Relaxed structures: Fm-3m TiN(100) on Fmmm Rb2P3(011)

9 cells of TiN(100) on 1 of Rb2P3(011), with [01-1] along [01-1]; the film is strained by −0.2% and −2.9% in the plane and +0.7% along its normal. The learned potential PET-MAD placed the film on the substrate, for up to three pairs of terminations. DFT then relaxed up to 6 Å on each side of the interface, with the rest of the substrate held and the rest of the film rigid, and the same atoms of each slab alone.

The interface (54 N, 36 P, 24 Rb and 54 Ti atoms), relaxed in r2SCAN+rVV10:
168
Lattice="8.721 0 0 0 8.9601 0 0 0 50.4" pbc="T T F"
Rb 4.989 4.486 7.236
P 2.519 0 7.994
P 3.44 1.822 8.565
P 3.427 7.132 8.576
Rb 0.039 2.087 9.27
Rb 0.034 6.871 9.265
P 5.375 1.837 9.482
P 5.361 7.108 9.503
P 6.16 8.954 10.296
Rb 3.33 4.479 10.894
Rb 3.031 0.004 11.443
P 0.03 4.483 11.866
P 0.906 6.339 12.543
P 0.896 2.627 12.554
Rb 6.181 2.24 13.113
Rb 6.181 6.72 13.113
P 2.717 2.626 13.703
P 2.717 6.334 13.703
P 3.626 4.48 14.301
Rb 0.669 0 14.863
Rb 0.337 4.48 15.368
P 6.101 0 15.93
P 7.01 1.854 16.528
P 7.01 7.106 16.528
Rb 3.546 2.24 17.118
Rb 3.546 6.72 17.118
P 0.082 1.854 17.708
P 0.082 7.106 17.708
P 0.991 0 18.306
Rb 6.755 4.48 18.868
Rb 6.422 0 19.373
P 3.465 4.48 19.934
P 4.374 2.626 20.533
P 4.374 6.334 20.533
Rb 0.91 2.24 21.123
Rb 0.91 6.72 21.123
P 6.167 2.626 21.713
P 6.167 6.334 21.713
P 7.076 4.48 22.311
Rb 4.119 0 22.873
Rb 3.787 4.48 23.378
P 0.83 0 23.939
P 1.739 1.854 24.537
P 1.739 7.106 24.537
Rb 6.996 2.24 25.128
Rb 6.996 6.72 25.128
P 3.536 1.86 25.734
P 3.534 7.101 25.737
P 4.408 0.001 26.422
Rb 1.418 4.481 26.674
Rb 1.173 0 27.443
P 6.612 4.479 28.12
P 7.868 2.702 28.237
P 7.864 6.259 28.235
Rb 4.249 2.47 29.107
Rb 4.252 6.493 29.105
Rb 6.769 0.002 29.53
P 0.452 2.74 29.971
P 1.846 4.484 29.965
P 0.448 6.226 29.969
Ti 0.109 4.486 31.953
N 4.437 0.006 32.34
N 1.53 0.006 32.425
N 7.325 0.006 32.368
N 4.422 2.978 32.358
N 4.422 5.995 32.358
Ti 0.078 1.554 32.495
N 7.316 3.021 32.47
Ti 2.926 4.486 32.472
N 7.316 5.952 32.47
Ti 0.078 7.419 32.495
Ti 2.977 1.48 32.602
Ti 5.874 1.508 32.619
N 1.519 2.992 32.562
Ti 5.886 4.487 32.566
N 1.519 5.981 32.562
Ti 2.977 7.493 32.601
Ti 5.874 7.465 32.619
Ti 1.481 0.007 34.612
Ti 4.428 0.006 34.633
Ti 7.357 0.006 34.612
N 0.065 1.506 34.553
N 2.962 1.502 34.566
N 5.884 1.512 34.567
Ti 1.487 3.035 34.618
Ti 4.406 3.007 34.625
Ti 7.375 3.021 34.614
N 0.059 4.487 34.585
N 2.969 4.487 34.561
N 5.877 4.487 34.553
Ti 1.487 5.938 34.618
Ti 4.406 5.967 34.625
Ti 7.375 5.952 34.614
N 0.065 7.467 34.553
N 2.962 7.471 34.566
N 5.884 7.462 34.567
N 1.519 0.007 36.729
N 4.42 0.007 36.735
N 7.329 0.007 36.732
Ti 0.057 1.495 36.677
Ti 2.974 1.506 36.678
Ti 5.878 1.499 36.678
N 1.511 2.995 36.74
N 4.425 2.991 36.73
N 7.333 2.999 36.73
Ti 2.976 4.487 36.689
Ti 5.862 4.487 36.674
N 1.511 5.978 36.74
N 4.425 5.983 36.73
N 7.333 5.974 36.73
Ti 0.057 7.478 36.676
Ti 2.974 7.467 36.678
Ti 5.878 7.474 36.677
Ti 0.063 4.486 36.751
Ti 1.516 0.007 38.843
Ti 4.423 0.007 38.843
Ti 7.329 0.007 38.843
N 0.063 1.499 38.81
N 2.97 1.499 38.81
N 5.877 1.499 38.81
Ti 1.516 2.994 38.843
Ti 4.423 2.994 38.843
Ti 7.329 2.994 38.843
N 0.063 4.486 38.81
N 2.97 4.486 38.81
N 5.877 4.486 38.81
Ti 1.516 5.981 38.843
Ti 4.423 5.981 38.843
Ti 7.329 5.981 38.843
N 0.063 7.473 38.81
N 2.97 7.473 38.81
N 5.877 7.473 38.81
Ti 0.06 1.498 40.929
Ti 2.967 1.498 40.929
Ti 5.874 1.498 40.929
Ti 0.06 4.485 40.929
Ti 2.967 4.485 40.929
Ti 5.874 4.485 40.929
Ti 0.06 7.472 40.929
Ti 2.967 7.472 40.929
Ti 5.874 7.472 40.929
N 1.515 0.005 40.951
N 4.422 0.005 40.951
N 7.329 0.005 40.951
N 1.515 2.992 40.951
N 4.422 2.992 40.951
N 7.329 2.992 40.951
N 1.515 5.979 40.951
N 4.422 5.979 40.951
N 7.329 5.979 40.951
Ti 1.516 0.005 42.947
Ti 4.423 0.005 42.947
Ti 7.329 0.005 42.947
Ti 1.516 2.991 42.947
Ti 4.423 2.991 42.947
Ti 7.329 2.991 42.947
Ti 1.516 5.978 42.947
Ti 4.423 5.978 42.947
Ti 7.329 5.978 42.947
N 0.063 1.5 43.147
N 2.97 1.5 43.147
N 5.877 1.5 43.147
N 0.063 4.487 43.147
N 2.97 4.487 43.147
N 5.877 4.487 43.147
N 0.063 7.473 43.147
N 2.97 7.473 43.147
N 5.877 7.473 43.147

The strained slab of Fm-3m TiN(100) alone (54 N and 54 Ti atoms), relaxed in r2SCAN+rVV10:
108
Lattice="8.721 0 0 0 8.9601 0 0 0 24" pbc="T T F"
N 1.525 0.009 6.645
N 4.432 0.009 6.645
N 7.339 0.009 6.645
N 1.525 2.996 6.645
N 4.432 2.996 6.645
N 7.339 2.996 6.645
N 1.525 5.982 6.645
N 4.432 5.982 6.645
N 7.339 5.982 6.645
Ti 0.071 1.503 6.83
Ti 2.978 1.503 6.83
Ti 5.885 1.503 6.83
Ti 0.071 4.489 6.83
Ti 2.978 4.489 6.83
Ti 5.885 4.489 6.83
Ti 0.071 7.476 6.83
Ti 2.978 7.476 6.83
Ti 5.885 7.476 6.83
N 0.071 1.503 8.808
N 2.978 1.503 8.808
N 5.885 1.503 8.808
N 0.071 4.489 8.808
N 2.978 4.489 8.808
N 5.885 4.489 8.808
N 0.071 7.476 8.808
N 2.978 7.476 8.808
N 5.885 7.476 8.808
Ti 1.525 0.009 8.875
Ti 4.432 0.009 8.875
Ti 7.339 0.009 8.875
Ti 1.525 2.996 8.875
Ti 4.432 2.996 8.875
Ti 7.339 2.996 8.875
Ti 1.525 5.982 8.875
Ti 4.432 5.983 8.875
Ti 7.339 5.983 8.875
Ti 0.071 1.503 10.918
Ti 2.978 1.503 10.918
Ti 5.885 1.502 10.918
Ti 0.071 4.489 10.918
Ti 2.978 4.489 10.918
Ti 5.885 4.489 10.918
Ti 0.071 7.476 10.918
Ti 2.978 7.476 10.918
Ti 5.885 7.476 10.918
N 1.525 0.009 10.977
N 4.432 0.009 10.977
N 7.339 0.009 10.977
N 1.525 2.996 10.977
N 4.432 2.996 10.977
N 7.339 2.996 10.977
N 1.525 5.983 10.977
N 4.432 5.983 10.977
N 7.339 5.983 10.977
N 0.072 1.502 13.049
N 2.979 1.502 13.049
N 5.886 1.502 13.049
N 0.072 4.489 13.049
N 2.979 4.489 13.049
N 5.886 4.489 13.049
N 0.072 7.475 13.049
N 2.979 7.475 13.049
N 5.886 7.475 13.049
Ti 1.525 0.01 13.082
Ti 4.432 0.01 13.082
Ti 7.339 0.01 13.082
Ti 1.525 2.997 13.082
Ti 4.432 2.997 13.082
Ti 7.339 2.997 13.082
Ti 1.525 5.983 13.082
Ti 4.432 5.983 13.082
Ti 7.339 5.983 13.082
N 1.524 0.008 15.19
N 4.431 0.008 15.19
N 7.338 0.008 15.19
Ti 0.069 1.501 15.168
Ti 2.976 1.501 15.168
Ti 5.883 1.501 15.168
N 1.524 2.994 15.19
N 4.431 2.994 15.19
N 7.338 2.994 15.19
Ti 0.069 4.488 15.168
Ti 2.976 4.488 15.168
Ti 5.883 4.488 15.168
N 1.524 5.981 15.19
N 4.431 5.981 15.19
N 7.338 5.981 15.19
Ti 0.069 7.474 15.168
Ti 2.976 7.474 15.168
Ti 5.883 7.474 15.168
Ti 1.525 0.007 17.186
Ti 4.432 0.007 17.186
Ti 7.339 0.007 17.186
Ti 1.525 2.994 17.186
Ti 4.432 2.994 17.186
Ti 7.339 2.994 17.186
Ti 1.525 5.98 17.186
Ti 4.432 5.98 17.186
Ti 7.339 5.98 17.186
N 0.072 1.502 17.386
N 2.979 1.502 17.386
N 5.886 1.502 17.386
N 0.072 4.489 17.386
N 2.979 4.489 17.386
N 5.886 4.489 17.386
N 0.072 7.476 17.386
N 2.979 7.476 17.386
N 5.886 7.476 17.386

The interface (54 N, 36 P, 24 Rb and 54 Ti atoms), relaxed in r2SCAN+rVV10:
168
Lattice="8.721 0 0 0 8.9601 0 0 0 50.4" pbc="T T F"
Rb 5.446 8.947 6.606
P 2.413 0.004 7.911
P 3.371 1.865 8.364
P 3.359 7.099 8.371
Rb 8.702 2.193 9.1
Rb 8.702 6.768 9.094
P 5.281 1.862 9.359
P 5.274 7.088 9.363
P 6.137 8.954 10.039
Rb 3.339 4.481 10.619
Rb 2.999 0.003 11.268
P 0.017 4.484 11.726
P 0.899 2.628 12.374
P 0.909 6.337 12.363
Rb 6.181 2.24 12.927
Rb 6.181 6.72 12.927
P 2.717 2.626 13.517
P 2.717 6.334 13.517
P 3.626 4.48 14.115
Rb 0.669 0 14.677
Rb 0.337 4.48 15.181
P 6.101 0 15.743
P 7.01 1.854 16.341
P 7.01 7.106 16.341
Rb 3.546 2.24 16.931
Rb 3.546 6.72 16.931
P 0.082 1.854 17.521
P 0.082 7.106 17.521
P 0.991 0 18.12
Rb 6.755 4.48 18.681
Rb 6.422 0 19.186
P 3.465 4.48 19.748
P 4.374 2.626 20.346
P 4.374 6.334 20.346
Rb 0.91 2.24 20.936
Rb 0.91 6.72 20.936
P 6.167 2.626 21.526
P 6.167 6.334 21.526
P 7.076 4.48 22.124
Rb 4.119 0 22.686
Rb 3.787 4.48 23.191
P 0.83 0 23.753
P 1.739 1.854 24.351
P 1.739 7.106 24.351
Rb 6.996 2.24 24.941
Rb 6.996 6.72 24.941
P 3.516 1.863 25.572
P 3.516 7.106 25.57
P 4.424 0.004 26.188
Rb 1.576 4.479 26.752
Rb 1.08 0.03 27.226
P 7.048 4.478 27.485
P 7.819 6.375 28.191
P 7.82 2.618 28.29
Rb 4.313 2.184 29.002
Rb 4.303 6.77 28.961
P 0.788 6.423 29.548
P 0.809 2.641 29.635
P 1.596 4.556 30.297
Rb 6.981 4.567 30.608
N 2.47 0.159 33.027
N 5.377 0.16 33.028
N 5.382 3.151 33.011
N 5.382 6.128 33.009
N 8.276 0.159 33.051
N 2.481 3.131 33.076
N 8.264 3.154 33.082
Ti 1.038 4.639 33.125
N 2.48 6.147 33.068
N 8.266 6.127 33.077
Ti 6.83 1.645 33.236
Ti 1.009 1.656 33.177
Ti 3.918 1.651 33.227
Ti 3.918 4.639 33.224
Ti 1.011 7.624 33.187
Ti 3.918 7.63 33.224
Ti 6.83 7.633 33.234
Ti 6.827 4.643 33.341
N 1.019 1.648 35.186
N 3.915 1.653 35.197
N 6.834 1.661 35.21
N 1.013 4.641 35.195
N 3.928 4.64 35.204
N 1.019 7.632 35.188
N 3.913 7.629 35.196
N 6.836 7.62 35.209
Ti 2.464 0.162 35.266
Ti 5.383 0.159 35.286
Ti 8.279 0.162 35.267
Ti 5.367 3.135 35.283
Ti 8.309 3.148 35.266
Ti 2.452 3.162 35.26
N 6.829 4.641 35.277
Ti 2.455 6.118 35.261
Ti 5.366 6.148 35.283
Ti 8.307 6.131 35.267
Ti 6.826 1.649 37.32
Ti 1.017 1.658 37.313
Ti 3.927 1.651 37.322
Ti 1.022 4.64 37.323
Ti 3.919 4.641 37.318
Ti 6.829 4.641 37.324
Ti 1.017 7.624 37.312
Ti 3.928 7.629 37.322
Ti 6.825 7.632 37.321
N 2.467 0.16 37.37
N 5.375 0.161 37.378
N 8.287 0.16 37.374
N 2.471 3.144 37.373
N 5.376 3.148 37.379
N 8.284 3.146 37.38
N 2.471 6.137 37.373
N 5.376 6.133 37.379
N 8.284 6.136 37.379
N 1.017 1.653 39.449
N 3.924 1.653 39.449
N 6.831 1.653 39.449
N 1.017 4.64 39.449
N 3.924 4.64 39.449
N 6.831 4.64 39.449
N 1.017 7.626 39.449
N 3.924 7.626 39.449
N 6.831 7.626 39.449
Ti 2.469 0.161 39.481
Ti 5.376 0.161 39.481
Ti 8.283 0.161 39.481
Ti 2.469 3.148 39.481
Ti 5.376 3.148 39.481
Ti 8.283 3.148 39.481
Ti 2.469 6.134 39.481
Ti 5.376 6.134 39.481
Ti 8.283 6.134 39.481
N 2.469 0.159 41.59
N 5.376 0.159 41.59
N 8.283 0.159 41.59
Ti 1.014 1.652 41.568
Ti 3.921 1.652 41.568
Ti 6.828 1.652 41.568
N 2.469 3.145 41.59
N 5.376 3.145 41.59
N 8.283 3.145 41.59
Ti 1.014 4.639 41.568
Ti 3.921 4.639 41.568
Ti 6.828 4.639 41.568
N 2.469 6.132 41.59
N 5.376 6.132 41.59
N 8.283 6.132 41.59
Ti 1.014 7.625 41.568
Ti 3.921 7.625 41.568
Ti 6.828 7.625 41.568
Ti 2.469 0.158 43.586
Ti 5.376 0.158 43.586
Ti 8.283 0.158 43.586
Ti 2.469 3.145 43.586
Ti 5.376 3.145 43.586
Ti 8.283 3.145 43.586
Ti 2.469 6.131 43.586
Ti 5.376 6.131 43.586
Ti 8.283 6.131 43.586
N 1.016 1.653 43.786
N 3.923 1.653 43.786
N 6.83 1.653 43.786
N 1.016 4.64 43.786
N 3.923 4.64 43.786
N 6.83 4.64 43.786
N 1.016 7.627 43.786
N 3.923 7.627 43.786
N 6.83 7.627 43.786
